Relaxed structures from a DFT study of these cases:
- the reaction Cd* + F* + Al(CH3)3(g) → Cd(CH3)* + AlF(CH3)2(g) at a top Cd atom (originally bonded to 7 F) on CdF2(111)
- the etch reaction CdF2(s) + CH4(g) → CdF(CH3)(g) + HF(g) of bulk CdF2 (Fm-3m)
- the reaction Cd* + 2 F* + Al(CH3)3(g) → Cd vacancy + CdF(CH3)(g) + AlF(CH3)2(g) at a top Cd atom (originally bonded to 7 F) on CdF2(111)
- a top Cd atom (originally bonded to 7 F) carrying 1 CH3 (the surface has 1 F fewer) on CdF2(111)
- the reaction Cd* + 2 F* + CH4(g) → Cd vacancy + CdF(CH3)(g) + HF(g) at a top Cd atom (originally bonded to 7 F) on CdF2(111)
- the reaction Cd* + F* + CH4(g) → Cd(CH3)* + HF(g) at a top Cd atom (originally bonded to 7 F) on CdF2(111)
- the reaction Cd(CH3)* + F* → Cd vacancy + CdF(CH3)(g) at a top Cd atom (originally bonded to 7 F) on CdF2(111)
- the reaction Cd* + 2 F* → Cd vacancy + CdF2(g) at a top Cd atom (originally bonded to 7 F) on CdF2(111)

They can include metastable forms and reference structures, such as a clean host or a free molecule. Learned potentials proposed many of the starting structures, and made any amorphous part.

A slab (36 Cd and 72 F atoms), relaxed in r2SCAN+rVV10 with the first 24 atoms held:
108
Lattice="13.1402 0 0 6.5701 11.3798 0 0 0 27.5" pbc="T T F"
F 0 -0.001 6.001
F 6.57 0 6.001
F 3.285 1.897 6.001
F 9.856 1.896 6
F 6.569 3.794 6.001
F 13.14 3.795 6.001
F 3.284 5.689 6.001
F 9.854 5.689 6.001
F 6.571 7.588 6.001
F 13.14 7.586 6.001
F 9.855 9.484 6
F 16.425 9.484 6.001
Cd 2.191 0 6.79
Cd 8.761 0 6.79
Cd 5.476 1.897 6.79
Cd 12.045 1.897 6.79
Cd 2.19 3.793 6.79
Cd 8.761 3.793 6.791
Cd 5.476 5.689 6.791
Cd 12.046 5.69 6.79
Cd 8.76 7.586 6.79
Cd 15.331 7.586 6.79
Cd 5.476 9.483 6.79
Cd 12.046 9.483 6.789
F 4.379 0.001 7.566
F 10.95 -0.001 7.567
F 1.093 1.895 7.566
F 7.667 1.898 7.566
F 4.38 3.794 7.567
F 10.95 3.794 7.567
F 7.666 5.688 7.567
F 14.236 5.689 7.567
F 4.38 7.585 7.565
F 10.95 7.586 7.567
F 7.668 9.484 7.569
F 14.236 9.482 7.565
F 2.191 0.003 9.117
F 8.76 0 9.116
F 5.477 1.898 9.115
F 12.041 1.899 9.117
F 8.76 3.792 9.119
F 15.329 3.793 9.116
F 5.475 5.69 9.117
F 12.047 5.688 9.117
F 8.761 7.584 9.117
F 15.33 7.588 9.116
F 5.476 9.481 9.114
F 12.047 9.484 9.116
Cd 4.381 0.002 9.892
Cd 10.949 0 9.892
Cd 7.664 1.897 9.894
Cd 14.234 1.897 9.893
Cd 4.378 3.793 9.891
Cd 10.95 3.793 9.893
Cd 7.664 5.69 9.894
Cd 14.236 5.69 9.891
Cd 10.952 7.587 9.893
Cd 17.52 7.588 9.892
Cd 7.669 9.483 9.894
Cd 14.234 9.483 9.891
F 6.572 0 10.67
F 13.136 0 10.667
F 3.286 1.897 10.669
F 9.855 1.897 10.674
F 6.566 3.795 10.67
F 13.141 3.792 10.668
F 3.286 5.689 10.668
F 9.856 5.689 10.671
F 6.571 7.588 10.669
F 13.141 7.587 10.668
F 9.857 9.483 10.667
F 16.424 9.486 10.667
F 4.378 0 12.216
F 1.097 1.891 12.217
F 7.662 1.899 12.22
F 4.378 3.795 12.222
F 10.955 3.793 12.218
F 7.666 5.691 12.218
F 14.235 5.69 12.213
F 4.381 7.589 12.216
F 10.95 7.589 12.218
F 7.665 9.486 12.217
F 14.235 9.484 12.218
F 17.52 11.378 12.219
Cd 6.568 0 12.997
Cd 13.137 -0.001 12.996
Cd 3.285 1.896 12.994
Cd 9.855 1.896 12.998
Cd 6.569 3.795 12.994
Cd 13.143 3.795 12.994
Cd 3.286 5.692 12.995
Cd 9.855 5.691 12.996
Cd 6.57 7.589 12.994
Cd 13.139 7.587 12.993
Cd 9.854 9.486 12.997
Cd 16.425 9.484 12.993
F 2.191 -0.001 13.783
F 8.759 0.001 13.782
F 5.475 1.898 13.782
F 12.046 1.895 13.779
F 8.764 3.797 13.78
F 15.325 3.795 13.779
F 5.474 5.693 13.782
F 12.048 5.695 13.781
F 8.762 7.588 13.781
F 15.331 7.586 13.78
F 5.476 9.481 13.786
F 12.045 9.486 13.787

A slab (1 C, 36 Cd, 71 F and 3 H atoms), relaxed in r2SCAN+rVV10 with the first 24 atoms held:
111
Lattice="13.1402 0 0 6.5701 11.3798 0 0 0 27.5" pbc="T T F"
F 0 -0.001 6.001
F 6.57 0 6.001
F 3.285 1.897 6.001
F 9.856 1.896 6
F 6.569 3.794 6.001
F 13.14 3.795 6.001
F 3.284 5.689 6.001
F 9.854 5.689 6.001
F 6.571 7.588 6.001
F 13.14 7.586 6.001
F 9.855 9.484 6
F 16.425 9.484 6.001
Cd 2.191 0 6.79
Cd 8.761 0 6.79
Cd 5.476 1.897 6.79
Cd 12.045 1.897 6.79
Cd 2.19 3.793 6.79
Cd 8.761 3.793 6.791
Cd 5.476 5.689 6.791
Cd 12.046 5.69 6.79
Cd 8.76 7.586 6.79
Cd 15.331 7.586 6.79
Cd 5.476 9.483 6.79
Cd 12.046 9.483 6.789
F 4.382 0.006 7.562
F 10.949 0.001 7.554
F 1.098 1.901 7.562
F 7.661 1.899 7.562
F 4.389 3.779 7.589
F 10.946 3.799 7.564
F 7.66 5.69 7.564
F 14.244 5.692 7.573
F 10.948 7.588 7.556
F 17.514 7.579 7.572
F 7.664 9.489 7.564
F 14.241 9.473 7.572
F 2.205 0.012 9.113
F 8.744 0.011 9.106
F 12.046 1.905 9.099
F 2.204 3.804 9.125
F 8.743 3.79 9.114
F 5.461 5.684 9.126
F 12.068 5.7 9.111
F 8.749 7.59 9.104
F 15.337 7.574 9.141
F 12.043 9.504 9.105
F 18.597 9.465 9.109
F 5.499 1.859 9.151
Cd 4.389 -0.001 9.9
Cd 10.957 0.021 9.853
Cd 1.106 1.894 9.878
Cd 7.663 1.89 9.9
Cd 4.369 3.814 9.939
Cd 10.958 3.804 9.88
Cd 7.662 5.681 9.882
Cd 14.248 5.687 9.923
Cd 4.373 7.572 9.926
Cd 10.932 7.592 9.859
Cd 7.653 9.48 9.881
Cd 14.248 9.46 9.898
F 9.851 1.914 10.65
F 9.874 5.686 10.629
F 16.411 9.536 10.644
F 6.566 11.358 10.624
F 3.313 1.917 10.688
F 6.54 3.781 10.689
F 13.144 3.777 10.655
F 6.569 7.576 10.667
F 13.104 7.633 10.65
F 9.845 9.493 10.653
F 16.422 5.7 10.762
F 13.199 11.28 10.753
F 10.993 0.082 12.171
F 1.079 1.836 12.157
F 7.672 1.889 12.215
F 10.96 3.81 12.206
F 7.721 5.678 12.166
F 14.097 5.717 12.217
F 10.872 7.589 12.182
F 17.543 7.711 12.245
F 7.649 9.481 12.205
F 10.956 11.371 12.215
F 4.354 3.841 12.321
F 14.381 9.241 12.407
Cd 16.559 9.604 12.934
Cd 0.027 0.023 12.987
Cd 3.283 1.88 13.01
Cd 9.864 1.934 12.98
Cd 6.584 3.789 13.01
Cd 13.135 3.772 12.993
Cd 9.827 5.682 12.991
Cd 12.991 7.527 12.952
Cd 6.59 7.585 12.998
Cd 9.825 9.492 12.981
Cd 13.159 11.351 13.021
Cd 3.305 5.662 13.197
F 12.046 9.465 13.741
F 15.353 11.376 13.741
F 5.498 1.86 13.776
F 12.036 1.911 13.791
F 15.211 3.591 13.816
F 8.768 3.779 13.791
F 5.689 5.698 13.811
F 11.955 5.708 13.829
F 8.753 7.602 13.792
F 18.643 9.576 13.82
F 8.77 11.362 13.791
H 15.201 7.974 14.313
C 15.503 6.976 14.671
H 14.607 6.483 15.062
H 16.172 7.145 15.517

A slab (1 C, 36 Cd, 71 F and 3 H atoms), relaxed in r2SCAN+rVV10 with the first 24 atoms held:
111
Lattice="13.1402 0 0 6.5701 11.3798 0 0 0 27.5" pbc="T T F"
F 0 -0.001 6.001
F 6.57 0 6.001
F 3.285 1.897 6.001
F 9.856 1.896 6
F 6.569 3.794 6.001
F 13.14 3.795 6.001
F 3.284 5.689 6.001
F 9.854 5.689 6.001
F 6.571 7.588 6.001
F 13.14 7.586 6.001
F 9.855 9.484 6
F 16.425 9.484 6.001
Cd 2.191 0 6.79
Cd 8.761 0 6.79
Cd 5.476 1.897 6.79
Cd 12.045 1.897 6.79
Cd 2.19 3.793 6.79
Cd 8.761 3.793 6.791
Cd 5.476 5.689 6.791
Cd 12.046 5.69 6.79
Cd 8.76 7.586 6.79
Cd 15.331 7.586 6.79
Cd 5.476 9.483 6.79
Cd 12.046 9.483 6.789
F 4.377 7.579 7.535
F 4.38 0 7.564
F 1.112 1.926 7.578
F 7.68 1.873 7.574
F 4.369 3.804 7.57
F 10.951 3.792 7.564
F 7.663 5.694 7.568
F 14.251 5.685 7.57
F 10.922 7.587 7.573
F 7.667 9.477 7.565
F 14.24 9.484 7.567
F 17.515 11.377 7.565
F 5.465 1.95 9.1
F 12.052 1.874 9.105
F 8.751 3.791 9.106
F 5.462 5.685 9.114
F 12.097 5.708 9.099
F 15.334 7.573 9.114
F 5.457 9.452 9.089
F 12.048 9.473 9.105
F 8.737 11.374 9.105
F 2.245 3.887 9.186
F 8.691 7.583 9.157
F 15.362 11.318 9.156
Cd 4.366 7.56 9.822
Cd 4.366 0.017 9.874
Cd 1.097 1.899 9.874
Cd 7.657 1.909 9.884
Cd 10.973 3.789 9.874
Cd 7.671 5.684 9.891
Cd 10.966 7.585 9.884
Cd 7.648 9.464 9.898
Cd 14.227 9.485 9.891
Cd 17.513 11.355 9.898
Cd 4.375 3.83 9.971
Cd 14.27 5.704 9.971
F 6.525 0.062 10.606
F 3.275 1.894 10.648
F 9.855 1.897 10.644
F 13.143 3.782 10.648
F 9.932 5.682 10.606
F 9.856 9.483 10.644
F 6.524 11.3 10.638
F 6.562 3.83 10.688
F 13.177 7.597 10.687
F 6.402 7.581 10.795
F 16.505 9.334 10.795
F 3.397 5.884 10.971
F 1.031 1.785 12.114
F 7.85 5.717 12.132
F 14.167 9.657 12.132
F 4.352 0.006 12.207
F 10.909 0.023 12.219
F 7.663 1.925 12.187
F 10.97 3.771 12.207
F 10.977 7.598 12.187
F 7.707 9.458 12.219
F 4.342 3.741 12.265
F 14.21 5.631 12.265
Cd 6.527 0.06 12.988
Cd 3.243 1.843 13.004
Cd 9.839 1.937 12.998
Cd 13.115 3.729 13.004
Cd 6.581 3.797 12.997
Cd 9.93 5.682 12.989
Cd 6.781 7.558 13.049
Cd 13.139 7.597 12.997
Cd 9.899 9.489 12.998
Cd 16.296 9.651 13.049
Cd 6.548 11.342 12.951
Cd 3.195 5.534 13.348
F 5.351 9.268 13.508
F 5.762 5.754 13.646
F 15.242 7.867 13.647
F 8.713 0.117 13.848
F 12.022 1.827 13.782
F 5.486 1.885 13.792
F 8.77 3.804 13.78
F 12.03 5.694 13.792
F 8.886 7.604 13.848
F 12.05 9.497 13.78
F 8.712 11.325 13.782
F 1.982 3.433 13.867
C 3.352 5.802 15.49
H 3.884 6.726 15.696
H 3.893 4.946 15.888
H 15.481 5.84 15.89

A slab (1 C, 36 Cd, 71 F and 3 H atoms), relaxed in r2SCAN+rVV10 with the first 24 atoms held:
111
Lattice="13.1402 0 0 6.5701 11.3798 0 0 0 27.5" pbc="T T F"
F 0 -0.001 6.001
F 6.57 0 6.001
F 3.285 1.897 6.001
F 9.856 1.896 6
F 6.569 3.794 6.001
F 13.14 3.795 6.001
F 3.284 5.689 6.001
F 9.854 5.689 6.001
F 6.571 7.588 6.001
F 13.14 7.586 6.001
F 9.855 9.484 6
F 16.425 9.484 6.001
Cd 2.191 0 6.79
Cd 8.761 0 6.79
Cd 5.476 1.897 6.79
Cd 12.045 1.897 6.79
Cd 2.19 3.793 6.79
Cd 8.761 3.793 6.791
Cd 5.476 5.689 6.791
Cd 12.046 5.69 6.79
Cd 8.76 7.586 6.79
Cd 15.331 7.586 6.79
Cd 5.476 9.483 6.79
Cd 12.046 9.483 6.789
F 10.949 3.792 7.525
F 10.946 0.006 7.565
F 1.098 1.898 7.568
F 7.671 1.896 7.565
F 4.343 3.801 7.587
F 7.664 5.691 7.562
F 14.248 5.685 7.575
F 4.376 7.579 7.571
F 10.945 7.583 7.567
F 7.683 9.459 7.575
F 14.252 9.51 7.572
F 10.951 11.378 7.56
F 5.458 1.94 9.096
F 12.051 1.896 9.102
F 8.767 3.802 9.104
F 5.457 5.675 9.119
F 12.086 5.688 9.09
F 15.322 7.581 9.121
F 5.466 9.469 9.094
F 12.053 9.472 9.104
F 8.754 11.369 9.111
F 8.804 0.078 9.161
F 15.248 3.799 9.179
F 8.803 7.513 9.156
Cd 10.975 3.797 9.784
Cd 4.373 0.01 9.874
Cd 1.086 1.881 9.896
Cd 7.655 1.926 9.893
Cd 4.345 3.818 9.948
Cd 7.655 5.682 9.875
Cd 10.976 7.567 9.906
Cd 17.498 7.561 9.939
Cd 7.665 9.451 9.88
Cd 14.241 9.509 9.865
Cd 17.526 11.369 9.897
Cd 14.253 5.693 9.977
F 6.539 0.057 10.605
F 6.546 7.587 10.648
F 9.868 9.462 10.649
F 19.681 11.343 10.628
F 3.285 1.902 10.665
F 6.576 3.797 10.671
F 13.142 7.576 10.666
F 16.428 9.474 10.661
F 9.956 2.058 10.79
F 12.977 3.804 10.815
F 10.029 5.556 10.77
F 16.415 5.689 10.765
F 1.067 1.799 12.145
F 7.766 5.742 12.098
F 14.184 9.598 12.097
F 7.658 1.884 12.202
F 10.985 7.614 12.25
F 7.674 9.456 12.175
F 17.494 11.344 12.211
F 10.935 11.376 12.193
F 4.391 3.794 12.272
F 14.243 5.722 12.329
F 4.385 7.588 12.289
Cd 9.779 1.761 13.041
Cd 3.321 1.852 13.016
Cd 6.599 3.79 12.978
Cd 9.782 5.821 13.037
Cd 6.571 7.602 13.011
Cd 13.155 7.663 12.966
Cd 9.849 9.508 12.997
Cd 16.409 9.471 13.016
Cd 6.574 11.352 12.951
Cd 13.112 11.375 12.99
Cd 13.303 3.758 13.072
Cd 3.341 5.685 13.314
F 11.912 2.057 13.569
F 8.989 3.78 13.558
F 11.849 5.359 13.568
F 5.528 1.863 13.781
F 8.764 7.658 13.829
F 5.511 9.544 13.783
F 12.02 9.511 13.789
F 8.733 11.337 13.777
F 15.286 11.355 13.833
F 5.958 5.665 13.881
F 15.087 7.976 13.898
F 2.092 3.379 13.957
C 16.452 5.756 15.478
H 3.833 4.875 15.842
H 15.416 5.76 15.808
H 16.957 6.667 15.791

A slab (1 C, 36 Cd, 71 F and 3 H atoms), relaxed in r2SCAN+rVV10 with the first 24 atoms held:
111
Lattice="13.1402 0 0 6.5701 11.3798 0 0 0 27.5" pbc="T T F"
F 0 -0.001 6.001
F 6.57 0 6.001
F 3.285 1.897 6.001
F 9.856 1.896 6
F 6.569 3.794 6.001
F 13.14 3.795 6.001
F 3.284 5.689 6.001
F 9.854 5.689 6.001
F 6.571 7.588 6.001
F 13.14 7.586 6.001
F 9.855 9.484 6
F 16.425 9.484 6.001
Cd 2.191 0 6.79
Cd 8.761 0 6.79
Cd 5.476 1.897 6.79
Cd 12.045 1.897 6.79
Cd 2.19 3.793 6.79
Cd 8.761 3.793 6.791
Cd 5.476 5.689 6.791
Cd 12.046 5.69 6.79
Cd 8.76 7.586 6.79
Cd 15.331 7.586 6.79
Cd 5.476 9.483 6.79
Cd 12.046 9.483 6.789
F 10.933 0.004 7.575
F 7.675 1.882 7.572
F 14.23 1.894 7.558
F 4.376 3.802 7.561
F 10.961 3.811 7.569
F 7.666 5.684 7.557
F 14.244 5.694 7.566
F 4.381 7.557 7.581
F 10.953 7.587 7.559
F 7.671 9.487 7.555
F 14.246 9.498 7.583
F 10.93 11.375 7.565
F 2.112 -0.001 9.134
F 5.454 1.933 9.091
F 12.04 1.889 9.114
F 8.761 3.781 9.109
F 15.331 3.8 9.11
F 5.507 5.62 9.143
F 12.125 5.761 9.133
F 8.761 7.586 9.098
F 15.323 7.59 9.133
F 5.468 9.455 9.084
F 12.059 9.486 9.115
F 8.754 0.002 9.161
Cd 4.312 0.015 9.843
Cd 10.996 3.835 9.848
Cd 7.663 1.891 9.896
Cd 14.21 1.904 9.875
Cd 4.367 3.794 9.946
Cd 7.696 5.672 9.872
Cd 4.392 7.506 9.907
Cd 10.976 7.613 9.882
Cd 7.626 9.456 9.882
Cd 14.253 9.521 9.933
Cd 17.488 11.359 9.899
Cd 14.284 5.713 9.953
F 6.465 0.073 10.603
F 9.873 1.929 10.642
F 9.921 5.702 10.595
F 6.57 7.554 10.649
F 16.495 9.422 10.644
F 9.835 9.478 10.631
F 3.264 1.909 10.656
F 13.163 3.81 10.654
F 3.287 5.664 10.739
F 19.559 11.311 10.722
F 6.614 3.685 10.76
F 13.21 7.715 10.797
F 14.154 1.788 12.123
F 7.794 5.662 12.112
F 11.024 3.882 12.159
F 10.939 7.595 12.194
F 7.641 9.438 12.19
F 14.467 10.019 12.242
F 10.789 11.378 12.17
F 4.378 3.774 12.285
F 14.229 5.69 12.287
F 4.449 7.459 12.258
F 10.666 0.003 12.421
F 7.797 1.708 12.419
Cd 6.336 0.024 12.886
Cd 9.965 2.073 12.907
Cd 16.521 9.298 12.929
Cd 3.199 1.871 12.997
Cd 6.611 3.751 13.039
Cd 13.162 3.795 13.001
Cd 9.871 5.724 12.982
Cd 6.628 7.513 13
Cd 9.787 9.464 12.975
Cd 19.671 11.35 13.013
Cd 13.074 7.544 13.072
Cd 3.313 5.593 13.308
F 12.012 9.503 13.694
F 5.447 1.846 13.766
F 12.029 1.899 13.763
F 8.83 3.797 13.771
F 11.985 5.693 13.838
F 8.79 7.589 13.803
F 15.032 8.027 13.839
F 5.491 9.481 13.755
F 8.69 11.322 13.805
F 15.127 3.446 13.889
F 5.943 5.628 13.912
C 16.389 5.864 15.455
H 16.904 6.788 15.71
H 15.349 5.905 15.767
H 3.755 5.009 15.898

A slab (35 Cd and 70 F atoms), relaxed in r2SCAN+rVV10 with the first 24 atoms held:
105
Lattice="13.1402 0 0 6.5701 11.3798 0 0 0 27.5" pbc="T T F"
F 0 -0.001 6.001
F 6.57 0 6.001
F 3.285 1.897 6.001
F 9.856 1.896 6
F 6.569 3.794 6.001
F 13.14 3.795 6.001
F 3.284 5.689 6.001
F 9.854 5.689 6.001
F 6.571 7.588 6.001
F 13.14 7.586 6.001
F 9.855 9.484 6
F 16.425 9.484 6.001
Cd 2.191 0 6.79
Cd 8.761 0 6.79
Cd 5.476 1.897 6.79
Cd 12.045 1.897 6.79
Cd 2.19 3.793 6.79
Cd 8.761 3.793 6.791
Cd 5.476 5.689 6.791
Cd 12.046 5.69 6.79
Cd 8.76 7.586 6.79
Cd 15.331 7.586 6.79
Cd 5.476 9.483 6.79
Cd 12.046 9.483 6.789
F 1.083 1.876 7.547
F 4.392 3.774 7.546
F 7.688 5.691 7.549
F 4.377 0.012 7.568
F 10.947 0 7.555
F 7.658 1.906 7.568
F 10.925 3.804 7.584
F 14.256 5.689 7.581
F 4.371 7.569 7.579
F 10.953 7.59 7.555
F 7.67 9.511 7.585
F 14.238 9.477 7.562
F 8.722 0.03 9.107
F 12.037 1.913 9.102
F 2.182 3.732 9.083
F 5.532 5.667 9.084
F 12.107 5.702 9.114
F 8.752 7.602 9.103
F 15.333 7.582 9.144
F 18.573 9.435 9.114
F 12.037 9.532 9.107
F 2.241 0.071 9.16
F 5.503 1.851 9.151
F 8.671 3.786 9.16
Cd 10.944 0.014 9.845
Cd 4.363 3.822 9.816
Cd 10.943 7.6 9.846
Cd 4.384 0.022 9.937
Cd 1.094 1.892 9.88
Cd 7.645 1.904 9.938
Cd 10.978 3.812 9.891
Cd 7.67 5.689 9.881
Cd 7.636 9.468 9.893
Cd 14.248 9.46 9.87
Cd 14.29 5.683 9.979
Cd 4.358 7.537 9.979
F 3.331 5.61 10.605
F 9.91 5.687 10.595
F 13.105 7.67 10.647
F 16.37 9.556 10.646
F 6.547 11.33 10.594
F 9.843 1.929 10.656
F 13.178 3.775 10.675
F 6.566 7.545 10.676
F 9.832 9.51 10.659
F 3.417 2.062 10.849
F 6.36 3.761 10.848
F 13.205 11.268 10.786
F 1.07 1.75 12.12
F 7.802 5.638 12.119
F 10.988 0.09 12.156
F 11.006 3.826 12.205
F 10.857 7.597 12.158
F 7.608 9.449 12.209
F 7.686 1.897 12.257
F 14.078 5.75 12.267
F 17.546 7.753 12.267
F 10.941 11.362 12.257
F 14.426 9.154 12.554
Cd 12.956 7.522 12.934
Cd 16.573 9.613 12.932
Cd 9.912 1.938 12.986
Cd 13.189 3.791 13.016
Cd 9.861 5.686 12.997
Cd 6.546 7.539 13.016
Cd 9.791 9.453 12.987
Cd 6.57 11.372 12.998
Cd 13.156 11.351 13.022
Cd 3.174 1.779 13.105
Cd 6.726 3.829 13.104
F 5.373 2.074 13.585
F 8.76 0.013 13.735
F 12.035 9.488 13.736
F 12.055 1.905 13.783
F 8.872 3.766 13.846
F 8.747 7.58 13.784
F 8.729 11.266 13.846
F 1.993 3.369 13.928
F 5.934 5.645 13.925
F 11.937 5.741 13.867
F 18.619 9.608 13.87

A slab (35 Cd and 70 F atoms), relaxed in r2SCAN+rVV10 with the first 24 atoms held:
105
Lattice="13.1402 0 0 6.5701 11.3798 0 0 0 27.5" pbc="T T F"
F 0 -0.001 6.001
F 6.57 0 6.001
F 3.285 1.897 6.001
F 9.856 1.896 6
F 6.569 3.794 6.001
F 13.14 3.795 6.001
F 3.284 5.689 6.001
F 9.854 5.689 6.001
F 6.571 7.588 6.001
F 13.14 7.586 6.001
F 9.855 9.484 6
F 16.425 9.484 6.001
Cd 2.191 0 6.79
Cd 8.761 0 6.79
Cd 5.476 1.897 6.79
Cd 12.045 1.897 6.79
Cd 2.19 3.793 6.79
Cd 8.761 3.793 6.791
Cd 5.476 5.689 6.791
Cd 12.046 5.69 6.79
Cd 8.76 7.586 6.79
Cd 15.331 7.586 6.79
Cd 5.476 9.483 6.79
Cd 12.046 9.483 6.789
F 14.207 1.883 7.549
F 7.691 5.707 7.55
F 14.238 9.478 7.544
F 4.39 0.023 7.58
F 10.945 0.001 7.551
F 7.641 1.9 7.579
F 4.401 3.757 7.609
F 10.956 3.808 7.566
F 14.253 5.688 7.576
F 4.374 7.57 7.575
F 10.952 7.592 7.551
F 7.65 9.486 7.566
F 8.736 0.032 9.099
F 11.966 1.903 9.122
F 2.192 3.743 9.103
F 8.764 3.783 9.103
F 5.517 5.664 9.103
F 12.111 5.735 9.119
F 15.342 7.568 9.131
F 8.794 7.658 9.123
F 18.544 9.448 9.119
F 12.031 9.52 9.099
F 8.769 11.371 9.102
F 5.5 1.854 9.219
Cd 14.195 1.885 9.834
Cd 7.695 5.72 9.836
Cd 14.262 9.439 9.808
Cd 4.387 0.027 9.938
Cd 10.922 0.001 9.852
Cd 7.639 1.905 9.937
Cd 10.959 3.823 9.886
Cd 10.965 7.612 9.853
Cd 7.636 9.49 9.886
Cd 4.387 3.783 9.993
Cd 14.297 5.66 9.97
Cd 4.373 7.519 9.972
F 13.13 3.786 10.643
F 3.327 5.616 10.623
F 9.907 5.702 10.589
F 6.578 7.592 10.645
F 19.675 11.341 10.588
F 3.247 1.873 10.679
F 9.728 1.922 10.744
F 6.61 3.815 10.679
F 13.14 7.693 10.675
F 16.334 9.54 10.675
F 9.898 9.606 10.744
F 13.236 11.215 10.753
F 10.978 0.089 12.14
F 14.09 1.824 12.087
F 7.802 5.782 12.088
F 10.865 7.608 12.141
F 10.956 3.826 12.203
F 7.634 9.494 12.202
F 14.057 5.704 12.263
F 17.588 7.747 12.268
F 4.553 0.198 12.463
F 7.407 1.847 12.464
F 4.666 3.298 12.481
F 14.464 9.091 12.693
Cd 12.951 7.46 12.941
Cd 16.633 9.591 12.941
Cd 13.119 0.033 12.99
Cd 3.047 1.915 12.972
Cd 9.835 1.945 13.014
Cd 13.095 3.787 13.031
Cd 6.675 4.009 12.972
Cd 9.84 5.727 12.99
Cd 6.594 7.624 13.03
Cd 9.826 9.525 13.014
Cd 13.3 11.104 12.969
F 11.958 1.888 13.812
F 8.796 3.809 13.764
F 8.812 7.659 13.811
F 12.025 9.414 13.752
F 8.731 11.355 13.764
F 15.401 11.367 13.752
F 11.898 5.725 13.888
F 18.661 9.63 13.889
F 14.941 3.302 14.057
F 6.089 5.782 14.053

A molecule (1 C, 1 Cd, 1 F and 3 H atoms), relaxed in r2SCAN+rVV10:
6
pbc="F F F"
Cd 1.133 0.167 -0.487
F 2.9 0.428 -1.25
C -0.759 -0.112 0.327
H -1.513 0.251 -0.368
H -0.923 -1.171 0.515
H -0.838 0.437 1.264

A molecule (1 Cd and 2 F atoms), relaxed in r2SCAN+rVV10:
3
pbc="F F F"
Cd -0.001 -0.001 -0.001
F 1.29 -0.106 -1.416
F -1.289 0.107 1.417

A slab (35 Cd and 70 F atoms), relaxed in r2SCAN+rVV10 with the first 24 atoms held:
105
Lattice="13.1402 0 0 6.5701 11.3798 0 0 0 27.5" pbc="T T F"
F 0 -0.001 6.001
F 6.57 0 6.001
F 3.285 1.897 6.001
F 9.856 1.896 6
F 6.569 3.794 6.001
F 13.14 3.795 6.001
F 3.284 5.689 6.001
F 9.854 5.689 6.001
F 6.571 7.588 6.001
F 13.14 7.586 6.001
F 9.855 9.484 6
F 16.425 9.484 6.001
Cd 2.191 0 6.79
Cd 8.761 0 6.79
Cd 5.476 1.897 6.79
Cd 12.045 1.897 6.79
Cd 2.19 3.793 6.79
Cd 8.761 3.793 6.791
Cd 5.476 5.689 6.791
Cd 12.046 5.69 6.79
Cd 8.76 7.586 6.79
Cd 15.331 7.586 6.79
Cd 5.476 9.483 6.79
Cd 12.046 9.483 6.789
F 1.09 1.89 7.538
F 14.236 9.484 7.548
F 4.395 0.022 7.564
F 7.663 1.893 7.558
F 4.405 3.772 7.609
F 10.963 3.815 7.567
F 7.666 5.694 7.551
F 14.206 5.698 7.609
F 4.373 7.575 7.581
F 10.95 7.584 7.558
F 7.653 9.48 7.56
F 17.525 11.368 7.558
F 2.217 0.007 9.088
F 12.038 1.919 9.09
F 2.186 3.785 9.094
F 8.787 3.793 9.088
F 5.495 5.684 9.125
F 8.765 7.585 9.107
F 15.311 7.598 9.123
F 18.577 9.421 9.143
F 12.034 9.507 9.089
F 15.329 11.379 9.104
F 5.539 1.86 9.196
F 11.985 5.728 9.195
Cd 10.969 0.006 9.847
Cd 1.103 1.911 9.846
Cd 14.24 9.445 9.847
Cd 7.666 9.502 9.848
Cd 4.399 0.021 9.911
Cd 7.702 1.873 9.874
Cd 10.957 3.818 9.911
Cd 7.628 5.678 9.854
Cd 10.916 7.609 9.874
Cd 4.367 3.821 9.99
Cd 14.264 5.691 9.992
Cd 17.492 7.543 9.981
F 9.886 1.914 10.646
F 16.426 5.695 10.607
F 9.858 9.523 10.646
F 6.57 11.367 10.575
F 3.296 1.904 10.659
F 6.664 3.8 10.68
F 13.143 3.805 10.656
F 6.629 7.559 10.684
F 13.098 7.678 10.686
F 16.365 9.521 10.69
F 9.646 5.659 10.796
F 13.222 11.18 10.798
F 11.037 0.068 12.148
F 1.069 1.853 12.095
F 4.409 0.051 12.23
F 7.741 1.757 12.157
F 10.982 3.842 12.23
F 10.791 7.582 12.154
F 7.684 9.59 12.152
F 4.529 3.642 12.307
F 14.022 5.74 12.308
F 17.613 7.751 12.346
F 7.251 5.677 12.694
F 14.424 9.123 12.717
Cd 6.609 7.802 12.95
Cd 0.057 0.098 12.991
Cd 3.269 1.926 13.03
Cd 9.925 1.919 12.969
Cd 6.619 3.531 12.957
Cd 13.177 3.787 13.028
Cd 12.885 7.498 12.965
Cd 9.84 9.556 12.968
Cd 16.59 9.625 12.952
Cd 9.718 5.687 13.062
Cd 13.206 11.258 13.063
F 8.757 3.727 13.748
F 2.208 0.001 13.801
F 8.859 0.008 13.777
F 12.036 1.907 13.799
F 8.713 7.671 13.774
F 11.979 9.447 13.753
F 5.658 1.732 13.904
F 11.807 5.769 13.908
F 5.569 9.645 13.868
F 1.92 3.321 14.031
